Relaxed surfaces of MnHfLiH6 (F-43m)

Miller indices refer to the conventional cell with roughly a = 6.3 Å. A slab's termination, or an adsorbate's site, needn't be the most stable one. Unless it was free, the lattice is the bulk crystal's, which may come from another functional.

A (111) slab (18 H, 3 Hf, 3 Li and 3 Mn atoms), relaxed in r2SCAN with the first 9 atoms held:
27
Lattice="4.4481 0 0 -2.224 3.8521 0 0 0 24.1103" pbc="T T F"
H 1.093 0.631 11.132
H 3.355 0.631 11.132
Hf 0 2.568 11.147
H 2.224 2.59 11.132
Mn 2.224 1.284 12.055
Li 0 0 12.963
H -1.093 1.937 12.978
H 1.093 1.937 12.978
H 0 3.83 12.978
H 2.224 0.012 7.315
H 1.123 1.92 7.315
H 3.325 1.92 7.315
Hf 0 0 7.632
Mn 0 2.568 8.278
H 0 1.261 9.242
H -1.132 3.222 9.242
H 1.132 3.222 9.242
Li 2.224 1.284 9.39
H 0 1.329 14.769
H -1.073 3.188 14.769
H 1.073 3.188 14.769
Hf 2.224 1.284 14.946
Mn 0 0 15.651
H 1.147 0.662 16.597
H 3.301 0.662 16.597
H 2.224 2.527 16.597
Li 0 2.568 16.631

A (110) slab (30 H, 5 Hf, 5 Li and 5 Mn atoms), relaxed in r2SCAN:
45
Lattice="4.4481 0 0 0 6.2905 0 0 0 26.1578" pbc="T T F"
H 1.15 0.056 7.573
H 3.298 0.056 7.573
H 0 1.673 8.595
Li 2.224 4.835 8.602
Mn 0 0.066 8.738
H 0 4.733 8.674
Hf 2.224 1.375 8.782
H 1.108 3.133 9.656
H 3.34 3.133 9.656
H 1.143 0.033 9.864
H 3.305 0.033 9.864
Mn 2.224 3.13 10.812
Hf 0 4.687 10.818
H 2.224 4.724 10.834
H 2.224 1.522 10.851
Li 0 1.571 10.89
H 1.103 3.114 11.957
H 3.345 3.114 11.957
H 1.138 6.265 11.958
H 3.311 6.265 11.958
Hf 2.224 1.547 13.079
H 0 1.584 13.079
H 0 4.674 13.079
Li 2.224 4.705 13.079
Mn 0 6.274 13.079
H 1.103 3.114 14.201
H 3.345 3.114 14.201
H 1.138 6.265 14.2
H 3.311 6.265 14.2
H 2.224 1.522 15.306
Li 0 1.571 15.268
Mn 2.224 3.13 15.346
Hf 0 4.687 15.34
H 2.224 4.724 15.324
H 1.143 0.033 16.294
H 3.305 0.033 16.294
H 1.108 3.133 16.502
H 3.34 3.133 16.502
Mn 0 0.066 17.42
Hf 2.224 1.375 17.376
H 0 4.733 17.483
H 0 1.673 17.563
Li 2.224 4.835 17.556
H 1.15 0.056 18.585
H 3.298 0.056 18.585

A (331) slab (48 H, 8 Hf, 8 Li and 8 Mn atoms), relaxed in r2SCAN with the first 28 atoms held:
72
Lattice="4.4481 0 0 2.224 9.6943 0 0 0 27.3034" pbc="T T F"
Mn 4.448 8.164 11.487
H 1.131 1.781 11.829
H 3.317 1.781 11.829
Li 2.224 6.633 11.848
H 4.448 6.607 11.854
Hf 2.224 3.572 12.569
H 4.448 3.598 12.563
H 3.317 8.423 12.588
H 5.579 8.423 12.588
Mn 4.448 2.041 12.93
Li 2.224 0.51 13.291
H 4.448 0.484 13.297
H 3.355 5.353 13.273
H 5.541 5.353 13.273
H 1.131 2.3 14.031
H 3.317 2.3 14.031
Hf 4.448 7.143 14.012
H 2.224 7.169 14.006
Mn 2.224 5.613 14.373
H 2.224 4.056 14.74
Li 4.448 4.082 14.734
H 3.317 8.925 14.716
H 5.579 8.925 14.716
H 2.224 1.046 15.45
Hf 4.448 1.02 15.456
H 3.355 5.872 15.474
H 5.541 5.872 15.474
Mn 4.448 9.184 15.816
H 1.15 0.931 7.548
H 3.298 0.931 7.548
H 4.448 2.736 8.209
Hf 2.224 2.495 8.408
Mn 4.448 1.198 8.685
H 1.108 4.472 8.817
H 3.34 4.472 8.817
Li 4.448 9.357 8.851
H 2.224 9.292 9.007
H 2.224 6.254 9.577
H 1.157 1.398 9.782
H 3.291 1.398 9.782
Hf 4.448 6.073 9.881
Mn 2.224 4.688 9.963
H 2.224 3.124 10.364
H 3.326 7.907 10.358
H 5.57 7.907 10.358
Li 4.448 3.051 10.452
H 2.224 0.029 11.136
Hf 4.448 0.011 11.119
H 3.348 4.889 11.112
H 5.549 4.889 11.112
H 1.152 2.79 16.087
H 3.297 2.79 16.087
Li 2.224 7.646 16.15
H 4.448 7.614 16.174
H 4.448 4.618 16.859
H 3.339 9.438 16.948
H 5.557 9.438 16.948
Hf 2.224 4.523 16.991
Mn 4.448 3.053 17.157
H 4.448 1.474 17.535
Li 2.224 1.662 17.514
H 3.368 6.366 17.512
H 5.528 6.366 17.512
Hf 4.448 7.914 18.241
H 1.137 3.299 18.3
H 3.312 3.299 18.3
H 2.224 8.274 18.341
Mn 2.224 6.682 18.596
H 2.224 5.103 19.016
Li 4.448 5.015 19.127
H 3.379 6.954 19.724
H 5.517 6.954 19.724

A (211) slab (48 H, 8 Hf, 8 Li and 8 Mn atoms), relaxed in r2SCAN with the first 30 atoms held:
72
Lattice="4.4481 0 0 0 10.8955 0 0 0 25.947" pbc="T T F"
H 2.224 9.972 10.743
H 1.093 2.709 11.352
H 3.355 2.709 11.352
H 1.131 8.187 11.374
H 3.317 8.187 11.374
H 0 0.923 11.983
Hf 2.224 0.908 12.005
Mn 2.224 3.632 12.005
H 0 6.34 12.027
Li 2.224 6.356 12.005
H 1.131 9.972 12.636
H 3.317 9.972 12.636
H 1.093 4.555 12.658
H 3.355 4.555 12.658
Mn 0 0 13.289
Li 0 2.724 13.289
H 2.224 2.709 13.311
Hf 0 8.172 13.289
H 2.224 8.187 13.267
H 1.131 0.923 13.942
H 3.317 0.923 13.942
H 1.093 6.34 13.92
H 3.355 6.34 13.92
Hf 2.224 4.54 14.573
H 0 4.555 14.551
Mn 2.224 7.264 14.573
H 0 9.972 14.595
Li 2.224 9.988 14.573
H 1.131 2.709 15.204
H 3.317 2.709 15.204
H 1.109 2.519 7.444
H 3.339 2.519 7.444
H 2.224 0.759 8.004
Hf 0 1.011 8.295
Mn 0 3.389 8.263
H 1.103 9.839 8.674
H 3.345 9.839 8.674
H 1.093 4.424 8.878
H 3.355 4.424 8.878
Li 2.224 2.918 9.17
H 0 8.14 9.335
Mn 2.224 10.769 9.365
H 0 2.582 9.596
Hf 2.224 8.225 9.627
H 1.122 0.846 10.043
H 3.326 0.846 10.043
H 1.129 6.354 10.031
H 3.319 6.354 10.031
Hf 0 4.504 10.628
H 2.224 4.562 10.702
Mn 0 7.282 10.702
Li 0 10.018 10.718
H 1.075 8.193 15.219
H 3.373 8.193 15.219
H 2.224 0.808 15.825
Mn 0 3.611 15.821
Hf 0 1.009 15.91
Li 0 6.142 15.894
H 2.224 6.387 15.94
H 1.14 4.564 16.487
H 3.308 4.564 16.487
H 1.026 9.898 16.468
H 3.422 9.898 16.468
Hf 2.224 8.305 16.946
Li 2.224 2.859 17.122
Mn 2.224 10.738 17.102
H 0 2.71 17.185
H 0 7.862 17.483
H 1.108 0.84 17.753
H 3.34 0.84 17.753
Li 0 10.261 18.351
H 2.224 9.739 18.481
